Relaxed structures from a DFT study of Ru(EtCp)2 adsorbed on a free sheet of graphene

They can include metastable forms and reference structures, such as a clean host or a free molecule. Learned potentials proposed many of the starting structures, and made any amorphous part.

A slab (C64H18Ru), relaxed in r2SCAN+rVV10 with the first atom held:
83
Lattice="12.2736 0 0 -6.1368 10.6293 0 0 0 24" pbc="T T F"
C 0 0 5.001
C 1.227 3.544 4.947
C 2.455 4.252 4.939
C 2.455 5.669 4.946
C 2.455 0 4.994
C 4.909 0 5
C 7.364 0 5.009
C 9.819 0 5.013
C 0 1.417 4.989
C 2.455 1.417 4.972
C 4.909 1.417 4.992
C 7.364 1.417 5.014
C 9.819 1.417 5.013
C -1.228 2.126 4.999
C 1.227 2.126 4.966
C 3.682 2.126 4.969
C 6.136 2.126 5.004
C 8.591 2.126 5.017
C -1.228 3.543 4.99
C 3.682 3.543 4.956
C 6.136 3.543 5.002
C 8.591 3.543 5.017
C -2.455 4.252 5.005
C -0.001 4.252 4.963
C 4.909 4.252 4.981
C 7.364 4.252 5.016
C -2.455 5.669 5.002
C -0.001 5.669 4.958
C 4.909 5.669 4.989
C 7.364 5.669 5.017
C -3.682 6.378 5.014
C -1.228 6.378 4.981
C 1.227 6.377 4.951
C 3.682 6.378 4.972
C 6.136 6.378 5.011
C -3.682 7.795 5.013
C -1.228 7.795 4.99
C 1.227 7.795 4.974
C 3.682 7.795 4.991
C 6.136 7.795 5.015
C -4.91 8.504 5.015
C -2.455 8.504 5.004
C -0.001 8.504 4.988
C 2.454 8.504 4.99
C 4.909 8.504 5.009
C -4.909 9.921 5.004
C -2.455 9.921 5
C 0 9.921 5.002
C 2.454 9.921 5.007
C 4.909 9.921 5.011
H 2.298 3.069 7.283
H 2.264 6.756 7.393
H 4.968 3.177 7.734
H -0.105 7.182 7.711
H 0.075 5.441 7.925
H 4.888 6.837 8.003
C 2.786 3.064 8.244
C -0.281 6.357 8.404
C 2.684 6.709 8.384
H 0.486 1.003 8.461
C 4.193 3.118 8.484
H -1.359 6.271 8.55
C 4.074 6.751 8.708
H 0.093 3.425 8.971
Ru 3.239 4.855 9.397
C 0.229 1.332 9.47
C 2.106 2.988 9.5
H 11.428 1.198 9.607
C 1.931 6.599 9.597
C 0.636 2.793 9.681
C 0.439 6.592 9.726
C 4.393 3.078 9.898
C 4.193 6.671 10.129
H 0.116 7.552 10.146
H 0.747 0.677 10.174
H 5.345 3.103 10.406
C 3.11 2.996 10.522
H 0.146 5.83 10.455
H 0.344 3.123 10.682
C 2.876 6.574 10.674
H 5.114 6.681 10.691
H 2.922 2.946 11.584
H 2.628 6.503 11.723

A slab (C64H18Ru), relaxed in r2SCAN+rVV10 with the first atom held:
83
Lattice="12.2736 0 0 -6.1368 10.6293 0 0 0 24" pbc="T T F"
C 0 0 5.001
C 2.455 0 5.032
C 4.909 0 5.038
C 7.364 0 5.015
C 9.818 0 4.989
C 0 1.417 5.018
C 2.455 1.417 5.032
C 4.909 1.417 5.032
C 7.364 1.417 5.022
C 9.819 1.417 5.012
C -1.228 2.126 5.023
C 1.227 2.126 5.031
C 3.682 2.126 5.031
C 6.137 2.126 5.026
C 8.591 2.126 5.022
C -1.228 3.543 5.039
C 1.227 3.543 5.038
C 3.682 3.543 5.022
C 6.137 3.543 5.016
C 8.591 3.543 5.03
C -2.455 4.252 5.04
C 0 4.252 5.043
C 2.455 4.252 5.03
C 4.909 4.252 5.009
C 7.364 4.252 5.019
C -2.455 5.669 5.044
C 0 5.669 5.045
C 2.455 5.669 5.022
C 4.909 5.669 5
C 7.364 5.669 5.017
C -3.682 6.378 5.033
C -1.228 6.378 5.047
C 1.227 6.378 5.032
C 3.682 6.378 5.002
C 6.137 6.378 5.002
C -3.682 7.795 5.034
C -1.227 7.795 5.045
C 1.227 7.795 5.021
C 3.682 7.795 4.988
C 6.137 7.795 5
C -4.91 8.504 5.018
C -2.455 8.504 5.042
C 0 8.504 5.035
C 2.454 8.504 4.995
C 4.909 8.504 4.984
C -4.909 9.921 5.017
C -2.455 9.921 5.04
C 0 9.921 5.03
C 2.454 9.921 4.993
C 4.909 9.921 4.985
H 3.826 9.112 7.34
H 6.014 5.15 7.417
H 4.887 2.927 7.754
H 2.757 6.752 7.831
H 10.829 0.705 8
H 2.544 10.101 8.008
H 6.769 7.501 8.28
C 3.47 9.569 8.265
H 6.968 4.064 8.405
H 3.913 4.266 8.388
C 6.04 4.651 8.388
C 4.846 3.712 8.512
C 2.785 7.129 8.844
C 4.505 10.571 8.759
H 5.446 10.066 8.984
C 6.533 7.062 9.24
C 3.144 8.466 9.218
C 6.124 5.704 9.446
H 4.819 3.226 9.489
H 10.31 0.454 9.665
C 2.463 6.396 10.026
H 2.155 5.363 10.073
Ru 4.542 7.056 10.133
C 6.585 7.719 10.507
C 3.036 8.547 10.643
H 6.863 8.747 10.683
C 5.927 5.533 10.854
C 2.621 7.275 11.141
H 3.239 9.422 11.242
H 5.62 4.62 11.341
C 6.21 6.77 11.506
H 2.453 7.022 12.176
H 6.151 6.957 12.568

A slab (C64H18Ru), relaxed in r2SCAN+rVV10 with the first atom held:
83
Lattice="12.2736 0 0 -6.1368 10.6293 0 0 0 24" pbc="T T F"
C 0 0 5.001
C 2.454 0 5.03
C 4.909 0 5.034
C 7.364 0 5.019
C 9.818 0 4.995
C -0.001 1.418 4.993
C 2.454 1.417 5.029
C 4.909 1.417 5.036
C 7.364 1.417 5.015
C 9.819 1.418 4.983
C -1.228 2.127 4.976
C 1.226 2.126 5.01
C 3.682 2.126 5.036
C 6.137 2.126 5.028
C 8.591 2.127 4.994
C -1.228 3.543 4.969
C 1.226 3.543 5.003
C 3.682 3.543 5.033
C 6.137 3.543 5.028
C 8.592 3.543 4.989
C -2.455 4.252 4.973
C -0.001 4.252 4.981
C 2.454 4.252 5.021
C 4.909 4.252 5.034
C 7.365 4.251 5.013
C -2.455 5.668 4.986
C -0.001 5.668 4.991
C 2.454 5.669 5.021
C 4.909 5.669 5.032
C 7.365 5.669 5.018
C -3.682 6.377 5.008
C -1.228 6.377 4.993
C 1.226 6.377 5.011
C 3.682 6.377 5.028
C 6.137 6.377 5.028
C -3.682 7.794 5.021
C -1.228 7.794 5.014
C 1.227 7.794 5.019
C 3.682 7.795 5.022
C 6.137 7.795 5.025
C -4.91 8.503 5.024
C -2.455 8.503 5.024
C 0 8.503 5.021
C 2.454 8.503 5.019
C 4.909 8.503 5.018
C -4.91 9.921 5.021
C -2.455 9.921 5.033
C 0 9.921 5.028
C 2.455 9.921 5.011
C 4.909 9.92 5.001
H 10.84 0.649 7.442
H 0.97 1.057 7.933
H -0.603 5.825 8.123
C -2.484 4.612 8.237
C -1.078 4.858 8.202
H 9.011 5.358 8.185
C 9.597 3.199 8.339
H 0.661 3.453 8.271
C -0.408 3.598 8.28
C 11.126 1.083 8.407
C -1.394 2.56 8.365
H 8.643 2.692 8.376
C 0.294 0.704 8.716
H -5.732 10.249 8.782
H 10.455 0.631 9.144
H 0.619 1.142 9.663
Ru -1.583 3.896 10.088
H 8.711 1.188 10.62
H 11.044 0.79 11.573
C 8.887 0.883 11.653
H 2.65 10.428 11.716
C -0.682 4.853 11.829
C -2.088 5.098 11.836
H 0.094 5.601 11.771
H -2.564 6.065 11.786
H 0.469 2.934 11.929
C -0.485 3.44 11.91
H 8.45 3.693 11.946
C 9.52 3.838 11.923
C 10.508 2.8 11.968
C 10.266 1.331 12.121
H 8.1 1.324 12.267
H 10.395 1.058 13.176
